Relaxed point defects in In3GeCdN5 (P21)

Each is one defect in a periodic cell, named by the atoms that it adds and removes. Nearby atoms may have rearranged, and its site needn't be the most stable one. Unless it was free, the lattice is the bulk crystal's, which may come from another functional.

One interstitial In atom (Cd8Ge8In25N40, charge +1), loosely relaxed in r2SCAN:
81
Lattice="2.9847 -5.6122 8.7427 -2.9847 -5.6122 -8.7427 11.9004 0 0.0135" pbc="T T T"
N -2.194 -6.181 -7.059
N 3.691 -5.908 -7.083
Ge 1.846 -5.567 -6.992
Ge 7.959 -5.532 -7.015
N 1.048 -6.287 -5.424
N 7.177 -5.928 -5.339
In 4.94 -5.678 -5.289
In -1.051 -5.599 -5.313
N -1.059 -3.468 -5.185
N 4.969 -3.367 -5.206
N 10.006 -6.319 -3.502
In 1.875 -5.625 -3.52
N 1.988 -9.037 -3.357
In 10.035 -8.447 -3.394
In 4.032 -8.183 -3.395
N 3.94 -5.987 -3.429
In 8.065 -5.551 -3.365
In 9.996 -2.733 -3.388
N 7.907 -9.069 -3.325
N 1.823 -3.463 -3.334
In 3.971 -3.091 -3.291
N 7.917 -3.423 -3.235
Ge 1.082 -8.424 -1.774
Ge 7.022 -8.415 -1.774
N 1.123 -6.56 -1.77
N 7.1 -6.548 -1.765
Ge 1.029 -2.772 -1.759
N 5.218 -8.951 -1.738
N 11.207 -8.999 -1.696
N 11.148 -3.346 -1.66
Ge 7.006 -2.784 -1.707
Cd 5.043 -5.643 -1.552
Cd 10.973 -5.61 -1.642
N 5.249 -3.392 -1.602
N 2.004 -9.089 -0.301
N 7.996 -9.084 -0.336
N 1.948 -3.455 -0.279
N 7.921 -3.466 -0.193
In 4.015 -8.395 -0.01
In 10.007 -8.375 -0.019
In 7.848 -5.678 0.036
In 1.915 -5.601 -0.043
In 3.978 -2.824 0.039
In 9.984 -2.809 0.042
N 3.909 -6.265 0.3
N 9.939 -6.242 0.296
N 3.985 -0.678 0.257
N 9.952 -0.679 0.336
Cd 6.82 -8.744 1.543
Cd 6.66 -2.483 1.526
Cd 1.034 -8.398 1.646
N 6.56 -6.455 1.596
N 10.859 -9.295 1.68
N 0.781 -6.127 1.705
Cd 0.938 -2.834 1.663
N 4.677 -9.335 1.781
Ge 4.885 -5.664 1.769
Ge 10.888 -5.688 1.813
N 4.854 -3.77 1.782
N 10.619 -3.772 1.914
In 8.407 -4.251 2.566
In 7.789 -6.67 3.421
N 10.078 -6.436 3.368
N 4.044 -6.228 3.374
In 1.946 -5.592 3.449
In 10.091 -8.645 3.537
In 3.932 -8.4 3.531
N 1.961 -3.466 3.509
In 3.978 -2.856 3.511
N 8.045 -2.408 3.497
In 10.223 -2.439 3.663
N 12.922 -6.227 5.244
In 10.894 -5.65 5.217
In 5.031 -5.631 5.244
N 6.936 -6.509 5.313
N 4.108 -6.521 6.962
N 10.071 -6.532 6.987
Cd 7.987 -5.625 7.033
Cd 13.946 -5.63 7.105
In 4.944 -5.618 8.706
In 10.943 -5.601 8.678

One interstitial In atom (Cd8Ge8In25N40, charge +2, atomic moments summing to 0.7 μB), loosely relaxed in r2SCAN:
81
Lattice="2.9847 -5.6122 8.7427 -2.9847 -5.6122 -8.7427 11.9004 0 0.0135" pbc="T T T"
N 3.708 -5.921 -7.077
N -2.224 -6.182 -7.042
Ge 1.874 -5.536 -6.971
Ge 7.926 -5.546 -7.005
N 1.054 -6.253 -5.415
N 7.101 -6.026 -5.369
In 4.923 -5.685 -5.303
In -1.046 -5.591 -5.318
N -1.03 -3.461 -5.196
N 4.952 -3.368 -5.162
N 9.993 -6.301 -3.509
N 3.957 -6.069 -3.464
In 1.89 -5.642 -3.51
In 8.037 -5.56 -3.456
In 10.017 -8.428 -3.402
In 4.013 -8.261 -3.403
In 10.001 -2.752 -3.401
N 1.958 -9.036 -3.345
N 1.826 -3.48 -3.317
N 7.904 -3.421 -3.257
In 3.951 -3.134 -3.219
Ge 1.08 -8.419 -1.757
Ge 7.005 -8.427 -1.797
N 7.065 -6.561 -1.848
N 5.209 -8.96 -1.731
N 11.204 -8.992 -1.709
N 1.16 -6.555 -1.739
Cd 11.009 -5.61 -1.668
N 11.148 -3.355 -1.669
Ge 1.025 -2.781 -1.747
Ge 7.008 -2.79 -1.708
Cd 5.024 -5.659 -1.573
N 5.255 -3.405 -1.563
N 2.002 -9.087 -0.285
N 7.975 -9.038 -0.325
N 1.954 -3.461 -0.266
In 7.926 -5.698 -0.157
N 7.945 -3.484 -0.199
In 4.015 -8.408 0.002
In 10.024 -8.405 -0.024
In 1.981 -5.608 -0.017
In 9.99 -2.763 0.005
In 3.968 -2.774 0.052
N 4.012 -6.27 0.344
N 9.963 -6.271 0.265
N 3.977 -0.632 0.292
N 9.939 -0.643 0.312
Cd 6.665 -2.485 1.507
Cd 6.875 -8.646 1.558
N 10.839 -9.299 1.715
Cd 1.029 -8.412 1.656
N 0.798 -6.137 1.713
N 6.794 -6.075 1.726
Cd 0.936 -2.823 1.665
N 4.767 -9.285 1.792
Ge 10.916 -5.685 1.757
Ge 4.935 -5.566 1.803
N 4.832 -3.701 1.797
N 10.536 -3.806 1.857
In 8.383 -4.435 2.377
N 9.957 -6.301 3.325
N 4.1 -6.213 3.378
In 10.073 -8.587 3.535
In 3.956 -8.392 3.541
In 1.975 -5.586 3.451
N 1.947 -3.461 3.506
In 3.958 -2.819 3.53
N 7.987 -2.709 3.465
In 7.749 -6.747 3.589
In 10.148 -2.54 3.636
N 12.909 -6.247 5.213
In 10.892 -5.648 5.213
In 4.993 -5.617 5.287
N 6.888 -6.521 5.425
N 10.886 -3.469 5.412
N 4.083 -6.53 6.99
N 10.078 -6.537 6.987
Cd 8.002 -5.618 7.088
Cd 13.928 -5.624 7.076
In 4.922 -5.615 8.724
In 10.928 -5.57 8.677

N in place of one Cd atom (Cd7Ge8In24N41, charge +1), loosely relaxed in r2SCAN:
80
Lattice="2.9847 -5.6122 8.7427 -2.9847 -5.6122 -8.7427 11.9004 0 0.0135" pbc="T T T"
N -2.23 -6.176 -7.035
N 3.719 -6.17 -7.039
Ge 1.944 -5.598 -6.997
Ge 7.875 -5.599 -6.961
In -0.914 -5.487 -5.55
N 7.052 -6.253 -5.363
N 1.079 -6.244 -5.397
In 4.875 -5.597 -5.321
N 4.935 -3.475 -5.223
N -1.035 -3.436 -5.205
N 4.005 -6.262 -3.526
In 1.984 -5.61 -3.479
In 7.625 -5.503 -3.464
In 4.019 -8.395 -3.435
N 1.919 -3.432 -3.357
In 4.025 -2.784 -3.443
In 9.966 -2.7 -3.423
N 7.853 -9.038 -3.339
In 9.986 -8.854 -3.348
N 7.86 -3.392 -3.343
N 10.191 -6.059 -3.148
N 10.718 -5.751 -2.181
Ge 1.066 -8.415 -1.781
N 1.143 -6.576 -1.821
Ge 1.035 -2.796 -1.787
N 5.209 -8.954 -1.704
Ge 7 -8.418 -1.747
N 7.101 -6.538 -1.75
N 5.202 -3.366 -1.713
N 11.137 -3.21 -1.746
Ge 6.983 -2.787 -1.731
N 11.187 -9.032 -1.647
Cd 4.946 -5.631 -1.618
N 1.981 -9.084 -0.285
N 7.944 -9.086 -0.287
N 1.958 -3.468 -0.302
N 7.917 -3.471 -0.274
In 1.816 -5.617 -0.077
In 4.008 -8.395 0.01
In 9.98 -8.377 0.017
In 7.897 -5.609 0.022
In 9.982 -2.897 -0.009
In 3.997 -2.825 0.001
In 7.916 -0.004 0.009
N 3.905 -6.256 0.289
N 3.98 -0.673 0.291
N 9.923 -0.717 0.349
N 9.82 -6.332 0.433
Cd 0.938 -8.407 1.632
Cd 0.936 -2.838 1.631
Cd 6.902 -8.42 1.656
N 0.722 -6.159 1.699
N 6.654 -6.161 1.707
Cd 6.892 -2.83 1.664
N 10.783 -9.351 1.774
N 4.806 -9.343 1.765
Ge 4.872 -5.601 1.753
Ge 10.825 -5.617 1.78
N 4.8 -3.728 1.765
N 10.776 -3.744 1.783
N 4.022 -6.238 3.341
N 9.98 -6.23 3.388
In 1.938 -5.59 3.369
In 7.871 -5.59 3.416
In 3.995 -8.412 3.509
In 9.907 -8.395 3.465
N 7.914 -3.457 3.529
N 1.962 -3.408 3.522
In 3.993 -2.816 3.507
In 9.92 -2.832 3.493
N 6.984 -6.268 5.207
N 12.909 -6.144 5.214
In 4.979 -5.622 5.222
In 10.847 -5.651 5.259
N 4.901 -3.453 5.382
N 4.163 -6.533 6.958
N 10.055 -6.534 7.014
Cd 7.973 -5.616 7.078
Cd 13.963 -5.738 7.162
In 4.946 -5.612 8.688

N in place of one Cd atom (Cd7Ge8In24N41, charge +3), loosely relaxed in r2SCAN:
80
Lattice="2.9847 -5.6122 8.7427 -2.9847 -5.6122 -8.7427 11.9004 0 0.0135" pbc="T T T"
N -2.212 -6.153 -7.009
N 3.713 -6.153 -6.998
Ge 1.926 -5.577 -7.014
Ge 7.895 -5.594 -6.911
N 1.071 -6.252 -5.433
In -0.953 -5.534 -5.4
N 7.119 -6.239 -5.286
In 4.933 -5.606 -5.267
N 4.951 -3.479 -5.221
N -1.005 -3.449 -5.243
In 2.059 -5.571 -3.642
N 3.99 -6.301 -3.476
In 9.948 -2.84 -3.469
In 4.085 -2.734 -3.457
In 4.013 -8.433 -3.423
In 7.938 -5.544 -3.39
N 1.992 -3.424 -3.445
N 1.854 -9.012 -3.346
N 7.924 -9.008 -3.299
In 10.003 -8.378 -3.325
N 7.866 -3.413 -3.323
N 10.459 -6.012 -3.094
N -0.497 -5.437 -2.356
N -0.556 -4.111 -2.069
N 0.648 -6.168 -1.972
Ge 0.921 -8.476 -1.813
Ge 1.176 -2.936 -1.842
N 5.219 -8.95 -1.71
Ge 7.011 -8.409 -1.731
N 7.124 -6.535 -1.747
N 5.211 -3.341 -1.715
Ge 6.989 -2.769 -1.745
N 11.091 -9.029 -1.634
Cd 5.013 -5.604 -1.632
N 7.928 -9.07 -0.251
N 1.926 -8.986 -0.342
N 1.984 -3.477 -0.286
N 7.877 -3.492 -0.27
In 7.878 -11.198 0.034
In 4.008 -8.395 -0.019
In 1.811 -5.585 0.001
In 7.898 -5.644 0.041
In 4.026 -2.779 -0.012
In 9.942 -8.355 0.076
N 3.873 -6.252 0.248
In 9.788 -2.839 0.238
N 3.946 -0.631 0.262
N 9.864 -6.286 0.402
N 9.917 -0.71 0.38
Cd 0.928 -8.404 1.647
N 4.795 -9.325 1.734
Cd 6.888 -8.413 1.684
N 0.72 -6.148 1.739
N 6.623 -6.146 1.717
Ge 4.84 -5.586 1.74
N 4.767 -3.716 1.75
Cd 0.943 -2.807 1.659
Cd 6.836 -2.811 1.71
N 10.779 -9.351 1.794
Ge 10.814 -5.622 1.807
N 10.799 -3.734 1.822
N 3.985 -6.201 3.335
N 9.985 -6.21 3.431
In 7.859 -5.574 3.427
In 3.98 -8.371 3.451
In 9.922 -8.394 3.5
In 1.896 -5.556 3.467
N 7.929 -3.435 3.53
In 3.942 -2.814 3.481
N 1.908 -3.385 3.58
In 9.948 -2.822 3.579
N 6.931 -6.217 5.227
In 4.908 -5.652 5.237
N 12.939 -6.329 5.27
In 10.93 -5.62 5.292
N 4.018 -6.674 6.963
N 10.076 -6.52 7.021
Cd 7.999 -5.599 7.072
Cd 13.866 -5.696 7.162
In 4.889 -5.623 8.688

N in place of one Cd atom (Cd7Ge8In24N41, charge -1), loosely relaxed in r2SCAN:
80
Lattice="2.9847 -5.6122 8.7427 -2.9847 -5.6122 -8.7427 11.9004 0 0.0135" pbc="T T T"
N -2.274 -6.162 -7.099
N 3.651 -6.145 -7.016
Ge 1.858 -5.582 -6.972
Ge 7.832 -5.623 -7.005
N 0.927 -6.188 -5.395
N 6.969 -6.248 -5.43
In 4.892 -5.572 -5.326
In -1.279 -5.536 -5.242
N -1.035 -3.386 -5.244
N 4.918 -3.441 -5.243
In 8.12 -5.587 -3.651
N 3.96 -6.239 -3.572
In 4.005 -8.365 -3.469
In 1.933 -5.607 -3.52
In 4.008 -2.775 -3.458
In 9.957 -2.679 -3.455
N 7.869 -9.039 -3.368
N 1.903 -3.425 -3.371
In 10.013 -8.863 -3.336
N 7.862 -3.386 -3.349
N 10.313 -6.557 -2.421
N 7.167 -6.486 -1.894
Ge 1.109 -8.441 -1.779
Ge 7.018 -8.36 -1.805
N 1.317 -6.627 -1.804
N 11.125 -3.079 -1.75
Ge 1.033 -2.77 -1.797
Ge 6.98 -2.795 -1.77
N 5.22 -8.908 -1.739
N 10.886 -5.915 -1.684
Cd 5.024 -5.624 -1.727
N 5.189 -3.351 -1.731
N 11.233 -9.088 -1.618
N 2.022 -9.099 -0.288
N 7.931 -9.063 -0.328
N 1.946 -3.458 -0.306
N 7.896 -3.465 -0.285
In 1.862 -5.605 -0.076
In 7.879 -5.611 -0.056
In 7.845 -11.208 0.01
In 4.023 -8.365 -0.012
In 9.979 -8.411 0.027
In 9.957 -2.879 -0.018
In 3.992 -2.811 -0.021
N 3.954 -6.218 0.244
N 3.976 -0.665 0.269
N 9.852 -0.697 0.3
N 9.741 -6.388 0.538
Cd 0.939 -8.434 1.612
Cd 6.906 -8.397 1.632
Cd 0.919 -2.801 1.64
N 4.819 -9.32 1.74
N 0.712 -6.163 1.668
N 6.657 -6.131 1.668
Ge 4.878 -5.573 1.733
Cd 6.885 -2.802 1.658
N 10.767 -9.366 1.776
Ge 10.813 -5.621 1.795
N 4.788 -3.697 1.76
N 10.758 -3.747 1.766
N 4.03 -6.234 3.309
N 9.991 -6.236 3.41
In 1.933 -5.607 3.35
In 7.887 -5.593 3.378
In 3.969 -8.427 3.479
In 9.912 -8.419 3.488
N 7.914 -3.462 3.512
N 1.949 -3.434 3.51
In 3.947 -2.76 3.488
In 9.917 -2.801 3.482
N 6.993 -6.255 5.175
N 12.911 -6.098 5.208
In 4.983 -5.615 5.184
In 10.847 -5.641 5.272
N 4.895 -3.453 5.346
N 4.222 -6.516 6.941
N 10.023 -6.532 7.011
Cd 7.953 -5.584 7.063
Cd 13.989 -5.786 7.159
In 4.938 -5.613 8.729

N in place of one Cd atom (Cd7Ge8In24N41, charge +2, atomic moments summing to 0.7 μB), loosely relaxed in r2SCAN:
80
Lattice="2.9847 -5.6122 8.7427 -2.9847 -5.6122 -8.7427 11.9004 0 0.0135" pbc="T T T"
N -2.191 -6.142 -6.999
N 3.729 -6.147 -7.005
Ge 1.938 -5.576 -7.02
Ge 7.902 -5.626 -6.928
N 1.083 -6.237 -5.444
N 7.132 -6.242 -5.284
In 4.942 -5.605 -5.26
In -0.955 -5.536 -5.348
N -1 -3.435 -5.251
N 4.945 -3.475 -5.213
In 2.025 -5.572 -3.617
N 3.973 -6.289 -3.482
In 9.965 -2.829 -3.468
In 4.065 -2.735 -3.454
In 4.005 -8.422 -3.428
In 8.011 -5.57 -3.375
N 1.971 -3.417 -3.432
N 1.844 -8.989 -3.337
N 7.914 -9.008 -3.316
In 9.994 -8.339 -3.333
N 7.878 -3.43 -3.326
N 10.398 -5.991 -3.149
N -0.583 -5.437 -2.242
N 0.654 -6.172 -1.955
N -0.642 -4.016 -1.928
Ge 0.909 -8.419 -1.801
Ge 1.122 -2.923 -1.841
Ge 7.004 -2.779 -1.751
N 5.212 -8.95 -1.714
Ge 7.009 -8.415 -1.74
N 7.113 -6.539 -1.743
N 5.217 -3.341 -1.72
N 11.082 -9.001 -1.643
Cd 5.011 -5.606 -1.644
N 7.928 -9.102 -0.267
N 1.921 -8.977 -0.342
N 1.972 -3.471 -0.298
N 7.907 -3.491 -0.278
In 4.003 -8.384 -0.023
In 1.795 -5.583 0
In 7.88 -5.643 0.046
In 4.018 -2.783 -0.019
In 7.929 -0.023 0.032
In 9.927 -8.353 0.075
In 9.936 -2.983 0.056
N 3.87 -6.242 0.254
N 3.955 -0.63 0.255
N 9.852 -6.283 0.42
N 9.959 -0.791 0.358
N 4.798 -9.319 1.73
Cd 0.92 -8.415 1.655
Cd 6.898 -8.434 1.673
N 6.619 -6.161 1.721
Ge 4.84 -5.576 1.743
N 4.784 -3.703 1.745
Cd 0.944 -2.799 1.662
Cd 6.881 -2.809 1.679
N 10.765 -9.375 1.776
N 0.721 -6.156 1.75
Ge 10.815 -5.63 1.829
N 10.798 -3.748 1.813
N 3.985 -6.187 3.339
In 3.981 -8.361 3.45
N 9.98 -6.238 3.44
In 7.857 -5.589 3.433
In 9.93 -8.429 3.507
In 1.894 -5.545 3.475
N 7.921 -3.449 3.531
In 3.952 -2.799 3.476
In 9.938 -2.819 3.543
N 1.917 -3.376 3.581
N 6.922 -6.217 5.233
In 4.901 -5.631 5.248
N 12.941 -6.319 5.275
In 10.933 -5.616 5.289
N 4.013 -6.652 6.966
N 10.08 -6.525 7.016
Cd 8.009 -5.602 7.071
Cd 13.87 -5.657 7.161
In 4.892 -5.615 8.696

N in place of one Ge atom (Cd8Ge7In24N41, charge +1), loosely relaxed in r2SCAN:
80
Lattice="2.9847 -5.6122 8.7427 -2.9847 -5.6122 -8.7427 11.9004 0 0.0135" pbc="T T T"
In -1.026 -5.58 -8.69
N -2.289 -6.173 -7.053
N 3.323 -6.083 -7.01
N 1.889 -5.612 -6.978
Ge 7.822 -5.587 -6.965
N 1.187 -6.137 -5.678
N 6.941 -6.225 -5.395
In -1.038 -5.577 -5.389
In 4.81 -5.572 -5.304
N -1.022 -3.459 -5.238
N 4.906 -3.452 -5.195
N 9.979 -6.254 -3.573
In 2.004 -5.608 -3.557
N 3.989 -6.279 -3.509
In 7.945 -5.62 -3.52
N 1.9 -9.036 -3.374
In 4.018 -8.41 -3.421
In 9.99 -8.394 -3.44
In 4.017 -2.765 -3.403
In 9.983 -2.778 -3.43
N 7.872 -9.035 -3.343
N 1.915 -3.436 -3.331
N 7.865 -3.433 -3.329
Ge 1.046 -8.401 -1.787
Ge 7.008 -8.395 -1.766
N 1.137 -6.52 -1.816
N 7.103 -6.522 -1.77
Ge 7 -2.793 -1.753
N 5.222 -8.971 -1.709
N 11.157 -8.962 -1.695
Cd 10.952 -5.606 -1.67
N 5.197 -3.33 -1.671
N 11.169 -3.322 -1.681
Ge 1.068 -2.785 -1.743
Cd 5.006 -5.624 -1.643
N 1.981 -9.067 -0.297
N 7.91 -9.066 -0.267
N 2.032 -3.442 -0.272
N 7.904 -3.445 -0.245
In 7.765 -11.201 0.019
In 4.041 -8.528 0.029
In 9.958 -8.412 0.018
In 1.976 -5.618 -0.037
In 7.885 -5.609 0.011
In 9.949 -2.788 0.027
In 4.064 -2.752 0.075
N 3.996 -6.37 0.304
N 9.932 -6.258 0.282
N 9.82 -0.634 0.32
N 4.132 -0.524 0.567
Cd 6.861 -8.485 1.68
Cd 0.937 -8.394 1.654
N 6.705 -6.218 1.727
N 0.762 -6.126 1.687
Cd 0.945 -2.834 1.666
Cd 6.857 -2.78 1.684
N 4.814 -9.695 1.774
N 10.765 -9.327 1.782
Ge 4.917 -5.659 1.772
Ge 10.859 -5.589 1.768
N 4.832 -3.789 1.766
N 10.764 -3.717 1.779
N 4.064 -6.329 3.34
N 10 -6.237 3.353
In 1.967 -5.591 3.421
In 7.888 -5.591 3.449
In 4.018 -2.781 3.447
In 3.991 -8.531 3.494
In 9.91 -8.425 3.519
N 2.015 -3.442 3.514
N 7.892 -3.446 3.516
In 9.908 -2.807 3.512
N 12.95 -6.252 5.224
In 4.952 -5.626 5.235
In 10.935 -5.614 5.246
N 6.976 -6.237 5.26
N 4.168 -6.517 7.029
N 10.06 -6.532 6.977
Cd 7.995 -5.619 7.125
Cd 13.933 -5.627 7.118

N in place of one Ge atom (Cd8Ge7In24N41, charge -1), loosely relaxed in r2SCAN:
80
Lattice="2.9847 -5.6122 8.7427 -2.9847 -5.6122 -8.7427 11.9004 0 0.0135" pbc="T T T"
In -0.935 -5.621 -8.622
N 2.21 -5.362 -7.518
N 3.43 -5.955 -7.223
N -2.269 -6.176 -6.995
Ge 7.845 -5.591 -6.958
N 6.895 -6.216 -5.42
In 4.736 -5.564 -5.355
N 0.93 -6.29 -5.211
In -1.069 -5.659 -5.24
N -1.014 -3.507 -5.213
N 4.899 -3.451 -5.212
In 3.983 -8.381 -3.452
N 3.958 -6.251 -3.52
N 9.826 -6.286 -3.457
In 1.907 -5.685 -3.464
In 7.84 -5.624 -3.511
In 9.97 -8.415 -3.408
In 4.011 -2.802 -3.403
In 9.99 -2.824 -3.406
N 7.843 -9.041 -3.347
N 1.93 -3.473 -3.291
N 7.85 -3.44 -3.331
Ge 6.989 -8.376 -1.777
Ge 7.003 -2.776 -1.756
N 5.207 -8.952 -1.746
N 11.163 -8.987 -1.671
Ge 1.061 -8.446 -1.72
N 1.137 -6.577 -1.668
N 7.024 -6.507 -1.744
Cd 10.962 -5.644 -1.664
N 11.193 -3.359 -1.666
Ge 1.09 -2.798 -1.715
Cd 4.947 -5.583 -1.646
N 5.2 -3.298 -1.647
N 7.931 -9.046 -0.3
N 1.998 -9.109 -0.235
N 2.04 -3.445 -0.232
N 7.91 -3.414 -0.243
In 4.035 -8.452 -0.017
In 9.976 -8.386 0.02
In 1.957 -5.607 0.041
In 7.878 -5.579 -0.014
In 9.978 -2.813 0.036
In 4.071 -2.705 0.121
N 3.985 -6.319 0.311
N 9.914 -6.244 0.304
N 9.913 -0.661 0.297
N 4.341 -0.383 0.341
N 4.929 -9.673 1.614
Cd 6.915 -8.41 1.65
Cd 0.947 -8.445 1.688
N 0.738 -6.178 1.734
N 6.704 -6.169 1.699
Cd 0.978 -2.835 1.725
Cd 6.807 -2.724 1.675
N 10.749 -9.332 1.781
Ge 4.906 -5.64 1.794
Ge 10.858 -5.596 1.786
N 4.799 -3.763 1.846
N 10.777 -3.724 1.796
N 4.08 -6.421 3.336
N 9.986 -6.239 3.356
In 7.881 -5.558 3.409
In 4.025 -8.683 3.489
In 9.9 -8.427 3.52
In 1.981 -5.689 3.453
N 7.879 -3.414 3.49
In 9.898 -2.79 3.508
N 1.957 -3.567 3.574
In 3.934 -2.777 3.575
N 6.971 -6.284 5.173
In 4.952 -5.675 5.239
In 10.971 -5.611 5.207
N 12.961 -6.305 5.27
N 4.899 -3.497 5.45
N 10.098 -6.52 6.935
Cd 8.056 -5.581 6.921
N 4.221 -6.537 7.071
Cd 14.013 -5.641 7.115
In 10.907 -5.575 8.654

N in place of one Ge atom (Cd8Ge7In24N41, charge -3), loosely relaxed in r2SCAN:
80
Lattice="2.9847 -5.6122 8.7427 -2.9847 -5.6122 -8.7427 11.9004 0 0.0135" pbc="T T T"
In -0.921 -5.624 -8.609
N 2.108 -5.436 -7.358
N 3.421 -5.981 -7.216
N -2.285 -6.166 -6.987
Ge 7.83 -5.584 -6.969
N 6.872 -6.209 -5.434
In 4.697 -5.565 -5.385
In -1.087 -5.64 -5.233
N -1.011 -3.492 -5.201
N 4.892 -3.447 -5.219
N 0.883 -6.324 -5.147
In 3.991 -8.372 -3.473
N 9.806 -6.276 -3.453
N 3.953 -6.239 -3.521
In 1.904 -5.67 -3.454
In 7.819 -5.61 -3.529
N 7.849 -9.027 -3.377
In 9.97 -8.402 -3.42
In 4.005 -2.797 -3.406
In 9.983 -2.814 -3.407
N 1.923 -9.108 -3.289
N 1.921 -3.464 -3.29
N 7.84 -3.433 -3.34
N 5.225 -8.937 -1.791
Ge 6.997 -8.358 -1.805
N 7.021 -6.488 -1.758
Ge 6.993 -2.762 -1.765
N 11.176 -8.975 -1.688
Ge 1.072 -8.438 -1.72
N 1.135 -6.569 -1.656
Cd 10.961 -5.631 -1.672
N 11.187 -3.349 -1.665
Ge 1.087 -2.795 -1.715
Cd 4.94 -5.575 -1.643
N 5.191 -3.293 -1.645
N 7.964 -9.023 -0.35
N 7.905 -3.41 -0.257
N 2.004 -9.104 -0.237
N 2.037 -3.449 -0.232
In 7.867 -11.173 -0.065
In 4.066 -8.481 -0.035
In 9.988 -8.38 0.005
In 1.968 -5.607 0.048
In 7.874 -5.571 -0.019
In 9.962 -2.785 0.025
In 4.063 -2.673 0.132
N 3.988 -6.334 0.311
N 9.915 -6.237 0.294
N 9.906 -0.635 0.277
N 4.294 -0.408 0.366
N 4.956 -9.658 1.578
Cd 6.919 -8.437 1.612
Cd 0.962 -8.444 1.689
N 0.735 -6.174 1.732
N 6.703 -6.18 1.689
Cd 0.977 -2.822 1.717
Cd 6.798 -2.691 1.669
N 10.756 -9.321 1.775
Ge 4.907 -5.644 1.79
Ge 10.857 -5.585 1.774
N 4.797 -3.771 1.839
N 10.776 -3.713 1.777
N 4.081 -6.409 3.338
N 9.987 -6.23 3.34
In 4.051 -8.696 3.437
In 7.873 -5.57 3.407
In 9.89 -8.419 3.512
In 1.987 -5.69 3.45
N 7.878 -3.428 3.469
In 9.888 -2.782 3.488
N 1.95 -3.568 3.564
In 3.933 -2.796 3.579
N 6.981 -6.277 5.182
In 4.96 -5.677 5.244
In 10.963 -5.602 5.201
N 12.958 -6.296 5.262
N 10.097 -6.514 6.913
Cd 8.027 -5.588 6.99
N 4.223 -6.533 7.077
Cd 14.011 -5.632 7.109

N in place of one In atom (Cd8Ge8In23N41, charge +2), loosely relaxed in r2SCAN:
80
Lattice="2.9847 -5.6122 8.7427 -2.9847 -5.6122 -8.7427 11.9004 0 0.0135" pbc="T T T"
In -0.971 -5.582 -8.634
N 3.762 -6.159 -7.078
Ge 1.943 -5.656 -6.947
Ge 7.793 -5.523 -6.881
N -2.146 -5.9 -6.55
N 1.188 -6.253 -5.375
N 6.935 -6.254 -5.385
In 4.822 -5.602 -5.297
N -1.776 -5.33 -5.31
N -1.34 -4.061 -5.292
N 4.89 -3.47 -5.205
N 9.909 -5.992 -4.151
In 9.984 -8.312 -3.578
N 4.026 -6.272 -3.467
In 1.997 -5.648 -3.516
In 7.766 -5.568 -3.534
N 7.917 -9.016 -3.376
In 4.018 -8.41 -3.428
N 7.828 -3.43 -3.364
In 9.934 -2.885 -3.418
In 4.004 -2.79 -3.414
N 1.908 -9.079 -3.336
N 1.857 -3.437 -3.318
N 11.101 -8.856 -1.788
Ge 1.04 -8.407 -1.792
Ge 7.039 -8.422 -1.778
N 1.117 -6.531 -1.776
N 7.204 -6.543 -1.777
Ge 7.005 -2.775 -1.75
N 5.246 -8.967 -1.721
Cd 11.006 -5.601 -1.683
N 5.221 -3.353 -1.699
N 11.141 -3.369 -1.717
Ge 1.029 -2.777 -1.729
Cd 5.047 -5.63 -1.633
N 1.947 -9.073 -0.28
N 7.944 -9.085 -0.285
N 7.95 -3.441 -0.281
N 1.951 -3.446 -0.244
In 4.024 -8.428 -0.024
In 9.949 -8.377 -0.017
In 1.946 -5.612 -0.011
In 7.896 -5.586 0.024
In 4.028 -2.844 0.03
In 9.989 -2.798 0.027
N 9.953 -6.226 0.249
N 3.977 -6.29 0.276
N 4.004 -0.698 0.295
N 10.072 -0.637 0.305
Cd 0.911 -8.431 1.624
N 4.781 -9.381 1.74
Cd 6.881 -8.454 1.653
N 0.764 -6.192 1.711
N 6.7 -6.19 1.71
Cd 1.013 -2.754 1.725
Cd 6.879 -2.822 1.67
N 10.727 -9.286 1.779
Ge 4.9 -5.657 1.779
Ge 10.882 -5.582 1.76
N 4.815 -3.788 1.788
N 10.841 -3.698 1.772
N 9.992 -6.202 3.332
N 4.023 -6.372 3.361
In 1.975 -5.594 3.412
In 3.994 -8.587 3.497
In 9.852 -8.368 3.505
In 7.856 -5.597 3.452
N 2.033 -3.483 3.502
N 7.898 -3.47 3.526
In 4.022 -2.751 3.496
In 9.892 -2.842 3.49
N 12.966 -6.384 5.167
N 6.961 -6.275 5.241
In 10.97 -5.622 5.216
In 4.948 -5.656 5.282
N 10.121 -6.518 6.963
Cd 13.941 -5.567 7.019
N 4.106 -6.512 7.103
Cd 8.013 -5.635 7.089
In 10.935 -5.617 8.73
